Relaxed structures from a DFT study of one NO molecule in amorphous silicon oxycarbide with 9% C and no H (modelled as Si42C10O64)

They can include metastable forms, forms that only their symmetry keeps from distorting, and reference structures, such as a clean host or a free molecule. Many lattices were held, and may come from another functional. Learned potentials proposed many of the starting structures, and made any amorphous part.

A cell of the film with one added NO (10 C, 1 N, 65 O and 42 Si atoms, net moment 1 μB), relaxed in r2SCAN+rVV10:
118
Lattice="11.4653 -0.0098 0.0348 -0.0104 11.7536 -0.1837 0.0364 -0.1831 11.8966" pbc="T T T"
Si 0.848 6.263 -0.063
Si 11.255 8.873 -0.094
O 1.059 7.87 -0.03
Si 8.111 8.596 0.119
O 3.328 0.608 0.291
Si 2.532 3.954 0.337
Si 5.289 9.468 0.257
O 0.19 10.323 0.428
O 9.238 5.422 0.531
Si 5.556 3.942 0.601
O 1.11 3.332 0.834
Si 8.695 3.954 0.954
C 9.777 8.257 0.957
O 3.895 9.234 1.105
C 6.895 9.499 1.216
Si 9.967 6.468 1.541
C 3.879 3.93 1.598
C 7.858 1.151 1.676
C 0.253 5.881 1.673
C 7.01 4.076 1.786
Si 3.118 0.207 1.861
O 4.1 6.783 1.94
Si 0.348 10.883 1.921
O 11.149 0.587 2.017
Si 0.147 3.961 2.005
Si 7.471 11.167 2.009
C 9.921 3.238 2.123
O 9.058 10.806 2.205
O 1.931 10.979 2.161
O 4.532 11.415 2.207
Si 9.772 1.369 2.367
Si 3.731 8.292 2.418
O 6.776 6.859 2.487
Si 9.614 9.307 2.522
O 2.825 1.556 2.651
Si 6.948 2.469 2.742
Si 6.846 8.453 2.734
Si 3.875 5.401 2.755
O 2.132 8.117 2.865
Si 3.893 2.689 3.037
O 9.333 6.21 3.031
O 11.12 9.78 2.999
Si 6.717 5.368 3.132
Si 1.213 6.725 3.126
O 5.414 2.12 3.191
O 0.817 3.558 3.45
O 8.366 8.719 3.425
C 5.219 8.955 3.544
O 6.708 11.283 3.486
O 5.201 5.018 3.595
Si 5.147 10.788 3.563
Si 9.421 3.139 3.945
O 9.879 1.554 4.044
C 2.47 5.682 3.979
O 7.796 2.898 4.08
O 0.023 6.787 4.274
O 3.242 3.165 4.477
Si 10.063 6.014 4.481
Si 1.87 4.056 4.577
O 7.405 5.432 4.606
O 10.012 4.391 4.8
O 4.158 11.229 4.774
O 4.578 6.977 5.128
Si 5.471 8.281 5.242
Si 3.066 6.604 5.463
O 9.316 6.74 5.705
O 6.937 7.789 5.712
Si 7.735 6.389 5.864
O 2.141 7.907 5.879
O 1.124 4.1 6.035
Si 4.124 10.655 6.295
O 4.956 9.271 6.391
O 3.369 5.768 6.833
O 2.659 10.302 6.892
O 7.487 5.602 7.238
Si 1.97 8.856 7.219
O 5.006 -0.035 7.276
Si 0.883 4.459 7.606
O 0.45 9.175 7.686
O 1.241 6.004 8.037
O 10.821 4.545 8.195
Si 2.813 6.368 8.242
O 2.82 7.991 8.364
O 1.89 3.491 8.452
O 10.284 7.303 8.517
O 9.473 10.053 8.607
Si 5.782 0.05 8.663
O 6.611 1.432 8.689
Si 10.649 8.879 8.718
O 4.56 3.07 8.848
Si 7.45 5.346 8.831
O 6.857 10.625 8.775
Si 10.416 5.813 9.206
O 6.996 3.87 9.254
Si 3.211 3.771 9.363
O 3.442 5.411 9.379
O 6.356 6.394 9.414
Si 5.987 2.668 9.536
O 8.875 5.509 9.559
Si 8.247 10.527 9.632
O 4.544 0.206 9.723
O 1.049 0.404 9.967
O 11.079 8.974 10.254
N 0.14 0.955 10.445
O 11.348 5.783 10.578
O 8.281 0.163 10.744
O 8.243 9.273 10.652
O 3.007 3.095 10.828
Si 6.074 6.593 10.994
O 5.228 7.981 11.151
Si 4.747 0.468 11.311
C 5.895 2.059 11.377
O 5.426 10.77 11.502
O 8.613 2.761 11.553
O 5.537 5.147 11.573
Si 7.712 1.393 11.725
O 7.486 6.97 11.696
O 2.293 5.316 11.752

A cell of the film with one added NO (10 C, 1 N, 65 O and 42 Si atoms, net moment 1 μB), relaxed in r2SCAN+rVV10:
118
Lattice="11.4653 -0.0098 0.0348 -0.0104 11.7536 -0.1837 0.0364 -0.1831 11.8966" pbc="T T T"
Si 0.857 6.264 -0.064
Si 11.256 8.868 -0.098
O 1.065 7.872 -0.027
Si 8.116 8.592 0.115
O 3.333 0.604 0.281
Si 2.542 3.957 0.335
Si 5.296 9.464 0.252
O 0.181 10.325 0.418
O 9.246 5.418 0.526
Si 5.564 3.938 0.596
O 1.124 3.338 0.838
Si 8.702 3.95 0.95
C 9.781 8.252 0.954
O 3.902 9.228 1.1
C 6.901 9.496 1.212
Si 9.973 6.465 1.537
C 3.889 3.927 1.594
C 7.866 1.147 1.671
C 0.26 5.881 1.671
C 7.018 4.072 1.782
Si 3.124 0.202 1.85
O 4.108 6.779 1.937
Si 0.353 10.879 1.913
O 11.157 0.584 2.021
Si 0.154 3.961 2.003
Si 7.478 11.164 2.005
C 9.929 3.234 2.119
O 1.937 10.971 2.144
O 9.065 10.802 2.203
O 4.537 11.411 2.2
Si 9.78 1.366 2.365
Si 3.738 8.288 2.414
O 6.783 6.855 2.483
Si 9.62 9.303 2.518
O 2.83 1.55 2.643
Si 6.954 2.466 2.736
Si 6.853 8.45 2.73
Si 3.884 5.397 2.752
O 2.141 8.113 2.863
Si 3.898 2.684 3.03
O 9.34 6.206 3.027
O 11.128 9.774 2.992
Si 6.725 5.364 3.129
Si 1.22 6.722 3.123
O 5.42 2.115 3.185
O 8.372 8.716 3.422
O 0.82 3.555 3.45
C 5.226 8.952 3.539
O 6.713 11.281 3.48
O 5.209 5.014 3.593
Si 5.153 10.785 3.556
Si 9.427 3.136 3.941
O 9.883 1.552 4.042
C 2.478 5.677 3.974
O 7.802 2.895 4.075
O 0.03 6.783 4.271
O 3.248 3.159 4.471
Si 10.07 6.011 4.478
Si 1.876 4.051 4.574
O 7.413 5.429 4.602
O 10.017 4.388 4.797
O 4.163 11.226 4.767
O 4.585 6.974 5.123
Si 5.478 8.278 5.238
Si 3.074 6.6 5.459
O 9.323 6.739 5.7
O 6.943 7.786 5.708
Si 7.743 6.386 5.86
O 2.147 7.902 5.874
O 1.132 4.096 6.033
Si 4.13 10.652 6.288
O 4.964 9.27 6.385
O 3.377 5.764 6.829
O 2.666 10.296 6.883
O 7.497 5.6 7.235
Si 1.977 8.852 7.213
O 5.012 -0.038 7.268
Si 0.891 4.455 7.604
O 0.458 9.169 7.682
O 1.249 6.001 8.032
O 10.83 4.54 8.196
Si 2.821 6.365 8.237
O 1.9 3.489 8.45
O 2.828 7.989 8.357
O 10.29 7.298 8.507
O 9.475 10.044 8.601
Si 5.789 0.047 8.655
O 6.618 1.429 8.682
Si 10.655 8.874 8.712
O 4.568 3.068 8.845
Si 7.459 5.343 8.827
O 6.862 10.621 8.769
O 7.006 3.867 9.249
Si 10.425 5.812 9.203
Si 3.22 3.77 9.36
O 3.451 5.41 9.375
O 6.365 6.391 9.41
Si 5.995 2.665 9.531
O 8.884 5.506 9.556
Si 8.251 10.521 9.625
O 4.55 0.202 9.716
N 0.49 0.522 10.103
O 11.083 8.96 10.249
O 11.357 5.785 10.575
O 8.247 9.27 10.649
O 8.29 0.159 10.737
O 3.014 3.097 10.825
O 11.375 1.208 10.87
Si 6.08 6.589 10.989
O 5.235 7.977 11.146
Si 4.754 0.464 11.304
C 5.903 2.054 11.371
O 8.618 2.759 11.547
O 5.432 10.765 11.496
O 5.544 5.142 11.567
Si 7.719 1.388 11.72
O 7.492 6.965 11.693
O 2.304 5.32 11.75

A cell of the film with one added NO (10 C, 1 N, 65 O and 42 Si atoms, net moment 1 μB), relaxed in r2SCAN+rVV10:
118
Lattice="11.4653 -0.0098 0.0348 -0.0104 11.7536 -0.1837 0.0364 -0.1831 11.8966" pbc="T T T"
Si 0.825 6.262 -0.056
Si 11.22 8.864 -0.089
O 1.032 7.871 -0.014
Si 8.084 8.581 0.132
O 3.304 0.591 0.295
Si 2.502 3.954 0.339
Si 5.267 9.457 0.267
O 0.134 10.324 0.424
O 9.22 5.412 0.53
Si 5.527 3.937 0.603
O 1.079 3.332 0.831
Si 8.671 3.946 0.953
C 9.748 8.244 0.966
O 3.873 9.22 1.111
C 6.871 9.486 1.228
Si 9.942 6.458 1.545
C 3.849 3.925 1.597
C 7.838 1.137 1.675
C 0.229 5.875 1.678
C 6.985 4.072 1.78
Si 3.086 0.189 1.861
Si 0.315 10.873 1.92
O 11.122 0.58 2.035
Si 0.118 3.955 2.005
O 4.084 6.772 1.954
Si 7.446 11.156 2.017
C 9.894 3.23 2.125
O 9.032 10.795 2.218
O 1.899 10.957 2.15
O 4.495 11.401 2.22
Si 9.745 1.361 2.376
Si 3.71 8.282 2.427
O 6.749 6.847 2.507
Si 9.588 9.295 2.53
O 2.785 1.542 2.644
Si 6.92 2.458 2.72
Si 6.822 8.442 2.747
Si 3.853 5.387 2.763
O 2.111 8.105 2.872
Si 3.857 2.675 3.019
O 9.304 6.194 3.033
O 11.095 9.767 3.001
O 5.381 2.105 3.146
Si 6.694 5.353 3.144
Si 1.19 6.715 3.13
O 8.342 8.707 3.436
O 0.783 3.549 3.451
O 6.68 11.28 3.49
O 5.178 4.991 3.602
C 5.194 8.949 3.553
Si 5.12 10.781 3.574
Si 9.391 3.134 3.945
C 2.445 5.668 3.982
O 9.844 1.55 4.052
O 7.765 2.894 4.056
O 11.464 6.767 4.311
O 3.21 3.151 4.46
Si 10.038 6.006 4.483
Si 1.841 4.043 4.575
O 7.372 5.418 4.625
O 9.98 4.383 4.806
O 4.137 11.221 4.791
O 4.556 6.96 5.12
Si 5.443 8.267 5.247
Si 3.045 6.589 5.465
O 9.293 6.741 5.7
O 6.911 7.783 5.717
O 5.497 2.348 5.945
Si 7.715 6.387 5.874
O 2.119 7.892 5.882
O 1.1 4.083 6.036
Si 4.096 10.636 6.307
N 6.266 3.066 6.444
O 4.918 9.247 6.4
O 3.355 5.756 6.836
O 2.629 10.288 6.899
Si 1.944 8.84 7.222
O 4.984 -0.068 7.299
O 7.491 5.623 7.261
Si 0.86 4.444 7.607
O 0.424 9.155 7.69
O 1.22 5.99 8.031
O 10.801 4.529 8.204
Si 2.791 6.354 8.242
O 2.794 7.977 8.368
O 1.873 3.48 8.451
O 10.255 7.282 8.513
O 9.445 10.03 8.613
Si 5.757 0.028 8.685
O 6.583 1.415 8.711
Si 10.621 8.857 8.719
Si 7.432 5.336 8.845
O 6.833 10.606 8.793
O 4.536 3.052 8.869
Si 10.394 5.798 9.213
O 6.975 3.861 9.274
Si 3.187 3.762 9.368
O 3.419 5.401 9.382
O 6.336 6.384 9.424
Si 5.964 2.658 9.555
O 8.857 5.49 9.579
Si 8.226 10.509 9.642
O 4.517 0.188 9.739
O 11.052 8.946 10.255
O 11.332 5.781 10.58
O 8.27 0.149 10.748
O 8.221 9.259 10.666
O 2.975 3.091 10.833
Si 6.046 6.584 11.001
O 5.205 7.976 11.154
Si 4.726 0.457 11.325
C 5.873 2.047 11.389
O 5.412 10.763 11.52
O 8.594 2.747 11.554
O 5.501 5.14 11.574
Si 7.693 1.378 11.728
O 7.456 6.955 11.713
O 2.272 5.318 11.757

A cell of the film with one added NO (10 C, 1 N, 65 O and 42 Si atoms, net moment 1 μB), relaxed in r2SCAN+rVV10:
118
Lattice="11.4653 -0.0098 0.0348 -0.0104 11.7536 -0.1837 0.0364 -0.1831 11.8966" pbc="T T T"
Si 0.866 6.278 -0.062
Si 11.271 8.881 -0.092
O 1.081 7.885 -0.016
Si 8.136 8.599 0.123
O 3.356 0.603 0.278
Si 2.544 3.966 0.336
Si 5.315 9.472 0.251
O 0.181 10.341 0.422
O 9.259 5.429 0.529
Si 5.577 3.95 0.591
O 1.123 3.345 0.835
Si 8.714 3.962 0.954
C 9.797 8.26 0.961
O 3.919 9.238 1.096
C 6.918 9.504 1.213
Si 9.986 6.475 1.541
C 3.898 3.942 1.584
C 7.881 1.156 1.679
C 0.272 5.892 1.673
Si 3.139 0.202 1.846
C 7.028 4.081 1.78
O 4.118 6.788 1.933
Si 0.363 10.892 1.917
O 11.168 0.598 2.034
Si 0.158 3.974 2.003
Si 7.493 11.171 2.009
C 9.935 3.248 2.127
O 1.948 10.977 2.141
O 9.079 10.81 2.208
O 4.549 11.416 2.207
Si 9.79 1.379 2.377
Si 3.752 8.298 2.41
O 6.797 6.862 2.479
Si 9.635 9.312 2.524
O 2.841 1.556 2.63
Si 6.965 2.475 2.736
Si 6.867 8.456 2.73
Si 3.894 5.407 2.751
O 2.154 8.128 2.859
Si 3.909 2.694 2.998
O 9.351 6.213 3.03
O 11.142 9.784 2.997
Si 6.736 5.372 3.127
Si 1.23 6.74 3.123
O 5.428 2.124 3.173
O 8.386 8.722 3.425
O 0.818 3.57 3.452
C 5.24 8.956 3.536
O 6.727 11.288 3.483
O 5.22 5.016 3.585
Si 5.168 10.788 3.561
Si 9.432 3.151 3.95
C 2.485 5.695 3.973
O 9.89 1.568 4.053
O 7.807 2.908 4.077
O 0.04 6.798 4.272
O 3.251 3.193 4.422
Si 10.081 6.024 4.481
Si 1.877 4.077 4.565
O 7.422 5.439 4.601
O 10.026 4.402 4.806
O 4.184 11.222 4.776
O 4.6 6.964 5.099
Si 5.484 8.273 5.231
Si 3.09 6.606 5.461
O 9.332 6.752 5.702
O 6.951 7.791 5.71
Si 7.753 6.394 5.86
O 2.166 7.907 5.88
O 1.156 4.108 6.038
Si 4.142 10.645 6.297
O 4.941 9.239 6.381
N 3.551 2.146 6.604
O 2.724 1.322 6.659
O 3.405 5.777 6.834
O 2.684 10.296 6.908
O 7.512 5.603 7.233
Si 1.997 8.853 7.223
O 5.093 -0.1 7.27
Si 0.906 4.475 7.608
O 0.476 9.17 7.684
O 1.27 6.021 8.027
O 10.842 4.563 8.19
Si 2.842 6.377 8.241
O 2.848 7.997 8.37
O 1.898 3.523 8.487
O 10.296 7.31 8.51
O 9.51 10.063 8.613
Si 5.828 0.038 8.667
O 6.633 1.434 8.684
Si 10.677 8.881 8.716
Si 7.473 5.348 8.825
O 6.901 10.622 8.801
O 4.582 3.084 8.875
O 7.023 3.871 9.248
Si 10.434 5.825 9.205
Si 3.232 3.794 9.38
O 3.472 5.43 9.385
O 6.38 6.398 9.406
Si 6.016 2.669 9.538
O 8.896 5.513 9.559
Si 8.293 10.534 9.645
O 4.575 0.207 9.711
O 11.113 8.963 10.251
O 11.368 5.803 10.575
O 8.292 9.281 10.664
O 8.329 0.172 10.752
O 3.026 3.103 10.835
Si 6.099 6.599 10.986
O 5.254 7.987 11.143
Si 4.775 0.469 11.302
C 5.924 2.06 11.374
O 5.457 10.774 11.496
O 8.64 2.767 11.553
O 5.562 5.153 11.563
Si 7.741 1.398 11.728
O 2.309 5.327 11.747
O 7.511 6.976 11.689

A cell of the film with one added NO (10 C, 1 N, 65 O and 42 Si atoms, net moment 1 μB), relaxed in r2SCAN+rVV10:
118
Lattice="11.471 -0.129 0.153 -0.1281 11.8684 0.2918 0.1527 0.2932 11.757" pbc="T T T"
Si 3.893 5.4 0.278
O 10.351 5.001 0.427
O 3.346 6.897 0.43
O 7.363 7.146 0.357
Si 11.149 6.367 0.534
O 9.722 10.927 0.466
O 10.108 7.515 1.067
N 10.449 10.317 1.139
Si 3.737 8.259 1.203
O 6.809 0.235 1.365
O 8.405 3.699 1.43
O 0.848 6.32 1.469
O 4.138 4.67 1.719
O 5.283 8.082 1.739
Si 6.766 7.368 1.856
O 2.542 8.281 2.336
Si 8.249 4.665 2.743
Si 1.307 7.223 2.714
Si 9.7 7.354 2.655
C 6.641 5.715 2.78
O 9.482 5.731 2.869
Si 5.087 4.77 3.055
C 8.034 8.041 3.218
Si 6.83 11.736 3.248
O 8.249 10.927 3.391
O 0.025 11.444 3.519
O 5.51 3.321 3.645
C 11.286 7.966 3.55
O 5.619 10.634 3.588
O 1.79 6.057 3.741
O 8.447 3.595 3.945
Si 0.02 9.884 4.025
O 10.281 1.53 4.148
Si 6.851 6.872 4.214
O 4.267 5.5 4.279
Si 8.382 9.549 4.295
Si 0.079 0.703 4.435
C 7.154 1.115 4.471
O 5.62 7.944 4.462
Si 8.814 2.164 4.611
O 4.218 1.344 4.686
O 1.583 1.262 4.752
Si 2.948 6.209 4.848
Si 5.588 9.551 4.832
Si 5.575 2.241 4.862
O 1.446 9.903 4.905
O 3.022 7.809 5.112
C 9.972 9.477 5.216
Si 10.668 7.704 5.336
O 7.114 5.924 5.514
O 9.673 6.431 5.618
Si 2.922 1.263 5.675
C 7.144 9.828 5.706
Si 1.971 8.759 5.929
O 4.426 9.948 5.895
O 9.152 2.563 6.143
Si 7.182 11.645 6.136
O 2.452 5.605 6.272
O 11.115 11.731 6.318
O 5.369 2.993 6.378
Si 8.349 6.121 6.541
C 0.49 7.849 6.491
Si 9.906 10.689 6.608
O 2.861 2.571 6.65
O 6.093 0.107 6.849
O 8.653 11.708 6.83
O 3.239 11.995 7.093
Si 1.265 6.275 7.154
O 8.053 7.568 7.208
Si 7.055 8.808 7.279
O 11.499 5.105 7.374
O 5.506 8.22 7.439
O 2.723 9.018 7.366
Si 4.304 9.331 7.445
Si 4.166 2.912 7.577
Si 8.992 2.96 7.67
C 8.678 4.836 7.847
O 10.085 9.755 7.91
Si 4.612 11.969 8.043
Si 11 8.439 8.09
O 7.749 2.082 8.243
Si 10.297 5.53 8.396
O 10.315 2.591 8.58
O 3.559 4.017 8.639
O 1.836 6.671 8.639
O 10.188 7.129 8.634
O 7.343 9.672 8.648
C 4.831 1.596 8.786
C 4.627 10.384 8.981
O 0.534 9.037 9.081
Si 6.507 2.291 9.267
O 6.321 3.927 9.273
Si 7.587 4.954 9.357
O 7.195 6.508 9.555
O 1.19 3.332 9.665
Si 1.478 7.876 9.685
O 10.769 4.869 9.765
Si 6.226 9.934 9.808
Si 11.061 3.275 9.86
Si 2.719 3.741 10.022
O 2.728 8.741 10.144
Si 3.872 1.093 10.351
Si 3.42 10.165 10.429
O 5.838 8.506 10.497
O 2.731 11.667 10.454
O 7.027 1.726 10.714
O 8.341 4.514 10.707
O 0.604 7.2 10.822
O 3.169 2.43 10.864
Si 6.498 7.094 10.879
O 6.726 10.963 10.988
O 2.99 4.949 11.062
O 10.316 2.884 11.268
O 5.498 5.91 11.343
O 4.877 0.602 11.524
Si 6.483 0.449 11.569
Si 9.433 4.157 11.836
O 3.872 9.863 11.995

A cell of the film with one added NO (10 C, 1 N, 65 O and 42 Si atoms, net moment 1 μB), relaxed in r2SCAN+rVV10:
118
Lattice="11.471 -0.129 0.153 -0.1281 11.8684 0.2918 0.1527 0.2932 11.757" pbc="T T T"
Si 3.898 5.392 0.283
O 10.33 5.023 0.423
O 3.349 6.888 0.439
O 7.368 7.138 0.367
Si 11.145 6.378 0.54
O 10.207 10.608 0.739
O 10.114 7.532 1.08
Si 3.74 8.251 1.21
O 6.801 0.235 1.376
O 8.409 3.696 1.439
O 0.841 6.314 1.475
O 4.145 4.661 1.723
O 5.286 8.073 1.747
Si 6.77 7.361 1.866
O 2.542 8.274 2.341
Si 1.308 7.217 2.719
Si 9.703 7.351 2.663
Si 8.254 4.662 2.753
C 6.646 5.71 2.79
O 9.487 5.728 2.875
Si 5.091 4.763 3.061
C 8.036 8.036 3.228
Si 6.833 11.73 3.255
O 8.253 10.919 3.393
O 0.024 11.435 3.521
C 11.289 7.965 3.556
O 5.623 10.627 3.596
O 5.515 3.314 3.652
O 1.791 6.051 3.746
O 8.454 3.592 3.955
Si 0.025 9.88 4.037
O 10.287 1.525 4.152
Si 6.855 6.866 4.223
O 4.268 5.493 4.283
Si 8.384 9.545 4.304
Si 0.082 0.696 4.437
C 7.16 1.11 4.479
O 5.623 7.938 4.471
Si 8.82 2.16 4.619
O 4.223 1.336 4.691
O 1.588 1.253 4.754
Si 5.591 9.545 4.84
Si 5.579 2.234 4.869
Si 2.95 6.203 4.852
O 1.45 9.9 4.917
O 3.024 7.804 5.114
C 9.975 9.473 5.224
Si 10.671 7.7 5.343
O 7.117 5.919 5.524
O 9.678 6.425 5.623
Si 2.926 1.255 5.679
C 7.148 9.822 5.714
Si 1.976 8.753 5.936
O 4.43 9.941 5.903
Si 7.186 11.64 6.144
O 9.161 2.555 6.152
O 2.456 5.599 6.277
O 11.118 11.727 6.322
O 5.372 2.987 6.384
Si 8.355 6.115 6.548
C 0.494 7.843 6.497
Si 9.91 10.684 6.617
O 2.863 2.563 6.654
O 8.657 11.701 6.841
O 6.097 0.101 6.854
O 3.242 11.986 7.098
Si 1.269 6.269 7.16
O 8.06 7.562 7.215
Si 7.061 8.802 7.285
O 11.503 5.098 7.381
O 5.513 8.212 7.447
O 2.73 9.006 7.373
Si 4.31 9.323 7.452
Si 4.168 2.905 7.582
Si 8.997 2.952 7.679
C 8.684 4.829 7.853
O 10.091 9.751 7.919
Si 4.615 11.962 8.047
Si 11.006 8.434 8.097
O 7.751 2.076 8.247
Si 10.303 5.524 8.404
O 10.316 2.584 8.595
O 3.561 4.01 8.643
O 1.837 6.662 8.646
O 10.195 7.124 8.643
O 7.35 9.666 8.655
C 4.833 1.589 8.79
C 4.633 10.378 8.987
O 0.544 9.033 9.083
Si 6.509 2.285 9.271
O 6.321 3.922 9.272
Si 7.59 4.946 9.361
O 7.206 6.501 9.565
O 1.195 3.322 9.674
Si 1.484 7.871 9.69
O 10.775 4.863 9.773
Si 6.232 9.929 9.814
Si 11.066 3.269 9.871
Si 2.724 3.732 10.029
O 2.737 8.732 10.148
Si 3.878 1.084 10.355
Si 3.426 10.157 10.435
O 5.845 8.5 10.505
O 2.735 11.658 10.46
O 7.028 1.724 10.719
O 8.34 4.493 10.709
O 0.608 7.203 10.83
O 3.177 2.422 10.871
Si 6.505 7.088 10.887
O 6.733 10.957 10.993
O 2.996 4.941 11.068
O 10.331 2.89 11.289
O 5.503 5.905 11.347
O 4.884 0.589 11.524
Si 6.492 0.444 11.575
Si 9.432 4.159 11.843
N 9.659 11.581 11.862
O 3.876 9.854 12.002

A cell of the film with one added NO (10 C, 1 N, 65 O and 42 Si atoms, net moment 1 μB), relaxed in r2SCAN+rVV10:
118
Lattice="11.471 -0.129 0.153 -0.1281 11.8684 0.2918 0.1527 0.2932 11.757" pbc="T T T"
Si 3.895 5.398 0.276
O 10.328 5.028 0.418
O 3.343 6.893 0.432
O 7.368 7.142 0.36
Si 11.145 6.381 0.534
N 0.316 10.011 0.565
O 10.113 7.537 1.075
Si 3.735 8.255 1.205
O 6.81 0.234 1.361
O 8.403 3.701 1.429
O 0.841 6.319 1.47
O 4.141 4.667 1.716
O 5.284 8.078 1.736
Si 6.768 7.365 1.858
O 2.548 8.272 2.344
Si 8.249 4.665 2.743
Si 1.307 7.221 2.714
Si 9.701 7.352 2.661
C 6.642 5.714 2.783
O 9.483 5.73 2.866
Si 5.088 4.768 3.054
C 8.035 8.038 3.222
Si 6.835 11.733 3.244
O 8.254 10.919 3.383
O 0.022 11.439 3.513
O 5.512 3.318 3.643
C 11.285 7.964 3.554
O 5.623 10.632 3.586
O 1.786 6.054 3.742
O 8.45 3.596 3.945
Si 0.024 9.882 4.024
O 10.285 1.531 4.147
Si 6.851 6.87 4.216
O 4.265 5.495 4.278
Si 8.384 9.548 4.298
Si 0.08 0.7 4.429
C 7.159 1.113 4.468
O 5.62 7.943 4.462
Si 8.818 2.164 4.611
O 1.587 1.255 4.743
O 4.221 1.339 4.681
Si 2.946 6.205 4.847
Si 5.59 9.55 4.831
Si 5.577 2.237 4.859
O 1.451 9.901 4.902
O 3.023 7.805 5.112
C 9.975 9.477 5.217
Si 10.67 7.704 5.339
O 7.113 5.925 5.517
O 9.674 6.431 5.618
Si 2.924 1.259 5.668
C 7.146 9.828 5.706
Si 1.974 8.758 5.927
O 4.429 9.947 5.894
O 9.152 2.563 6.144
Si 7.185 11.645 6.135
O 2.451 5.602 6.272
O 11.119 11.732 6.314
O 5.369 2.99 6.375
Si 8.35 6.122 6.541
C 0.492 7.85 6.492
O 2.861 2.568 6.642
Si 9.911 10.69 6.609
O 6.096 0.107 6.846
O 8.656 11.707 6.831
O 3.241 11.993 7.09
Si 1.265 6.274 7.154
O 8.057 7.57 7.208
Si 7.058 8.809 7.279
O 11.497 5.106 7.373
O 5.51 8.22 7.44
O 2.727 9.017 7.364
Si 4.307 9.33 7.445
Si 4.164 2.91 7.572
Si 8.992 2.962 7.671
C 8.679 4.838 7.847
O 10.093 9.759 7.912
Si 4.614 11.968 8.04
Si 11.007 8.442 8.092
O 7.748 2.084 8.244
Si 10.297 5.534 8.396
O 10.313 2.595 8.584
O 3.557 4.014 8.633
O 1.833 6.666 8.641
O 10.191 7.134 8.636
O 7.346 9.675 8.647
C 4.829 1.595 8.782
C 4.631 10.385 8.981
O 0.545 9.04 9.082
Si 6.504 2.295 9.264
O 6.316 3.931 9.265
Si 7.584 4.955 9.354
O 7.198 6.51 9.556
O 1.189 3.335 9.663
Si 1.485 7.875 9.686
O 10.769 4.874 9.765
Si 6.231 9.938 9.808
Si 11.061 3.28 9.862
Si 2.719 3.74 10.018
O 2.749 8.727 10.131
Si 3.871 1.089 10.345
Si 3.421 10.158 10.429
O 5.846 8.511 10.502
O 2.73 11.661 10.454
O 7.019 1.734 10.714
O 8.335 4.505 10.703
O 0.605 7.208 10.824
O 3.165 2.425 10.859
Si 6.502 7.097 10.881
O 6.732 10.971 10.985
O 2.995 4.945 11.06
O 10.321 2.896 11.274
O 5.5 5.914 11.341
O 4.874 0.598 11.521
Si 6.48 0.453 11.566
Si 9.428 4.164 11.835
O 3.868 9.858 11.996
O 11.203 10.928 11.983

A cell of the film with one added NO (10 C, 1 N, 65 O and 42 Si atoms, net moment 1 μB), relaxed in r2SCAN+rVV10:
118
Lattice="11.471 -0.129 0.153 -0.1281 11.8684 0.2918 0.1527 0.2932 11.757" pbc="T T T"
Si 3.894 5.399 0.276
O 10.331 5.022 0.419
O 3.341 6.894 0.431
O 7.366 7.142 0.361
Si 11.141 6.38 0.536
O 0.438 10.054 0.454
O 10.107 7.532 1.075
Si 3.734 8.256 1.202
O 6.811 0.233 1.361
O 8.403 3.701 1.43
O 0.838 6.319 1.472
O 4.141 4.668 1.716
O 5.282 8.077 1.738
Si 6.766 7.366 1.859
O 2.543 8.277 2.339
Si 8.248 4.665 2.744
Si 1.305 7.223 2.714
Si 9.698 7.352 2.66
C 6.641 5.714 2.783
O 9.482 5.73 2.87
Si 5.087 4.769 3.054
C 8.033 8.039 3.224
Si 6.835 11.733 3.244
O 8.253 10.92 3.386
O 0.022 11.436 3.512
O 5.51 3.318 3.643
C 11.284 7.969 3.552
O 5.622 10.632 3.587
O 1.786 6.057 3.743
O 8.448 3.595 3.945
Si 0.023 9.882 4.032
O 10.283 1.53 4.145
Si 6.85 6.87 4.217
O 4.264 5.496 4.277
Si 8.382 9.547 4.299
Si 0.079 0.7 4.427
C 7.158 1.113 4.468
O 5.619 7.943 4.463
Si 8.817 2.164 4.61
O 1.586 1.255 4.743
O 4.22 1.339 4.681
Si 2.946 6.207 4.847
Si 5.589 9.55 4.831
Si 5.576 2.238 4.859
O 1.45 9.904 4.909
O 3.022 7.807 5.111
C 9.972 9.476 5.221
Si 10.669 7.704 5.34
O 7.112 5.925 5.518
O 9.674 6.429 5.618
Si 2.923 1.258 5.669
C 7.145 9.828 5.707
Si 1.974 8.757 5.93
O 4.428 9.946 5.895
O 9.154 2.562 6.143
Si 7.184 11.645 6.135
O 2.452 5.604 6.273
O 11.116 11.732 6.312
O 5.368 2.991 6.374
Si 8.35 6.121 6.541
C 0.492 7.849 6.493
O 2.86 2.568 6.642
Si 9.909 10.69 6.611
O 6.095 0.108 6.845
O 8.654 11.707 6.832
O 3.24 11.992 7.09
Si 1.265 6.274 7.156
O 8.057 7.57 7.207
Si 7.058 8.808 7.279
O 11.497 5.106 7.374
O 5.51 8.218 7.44
O 2.728 9.014 7.367
Si 4.308 9.329 7.446
Si 4.164 2.91 7.572
Si 8.992 2.961 7.67
C 8.679 4.838 7.847
O 10.094 9.761 7.915
Si 4.613 11.968 8.04
Si 11.006 8.442 8.093
O 7.748 2.084 8.242
Si 10.297 5.534 8.396
O 10.313 2.594 8.583
O 3.556 4.014 8.634
O 1.832 6.665 8.643
O 10.191 7.134 8.636
O 7.347 9.674 8.646
C 4.83 1.596 8.781
C 4.632 10.385 8.98
O 0.543 9.039 9.083
Si 6.504 2.295 9.263
O 6.316 3.931 9.265
Si 7.585 4.955 9.354
O 7.2 6.51 9.557
O 1.188 3.336 9.663
Si 1.484 7.876 9.687
O 10.767 4.874 9.765
Si 6.232 9.938 9.808
Si 11.06 3.28 9.862
Si 2.718 3.739 10.019
O 2.745 8.73 10.133
Si 3.873 1.09 10.344
Si 3.421 10.16 10.428
O 2.733 11.664 10.445
O 5.847 8.511 10.501
O 7.019 1.734 10.714
O 8.335 4.504 10.703
O 0.605 7.212 10.829
O 3.163 2.424 10.859
Si 6.502 7.097 10.881
O 6.736 10.97 10.984
O 2.994 4.944 11.06
O 10.32 2.893 11.274
O 5.498 5.915 11.34
O 4.875 0.597 11.52
Si 6.482 0.452 11.566
Si 9.428 4.162 11.835
O 3.872 9.859 11.994
N 11.152 10.88 12.058
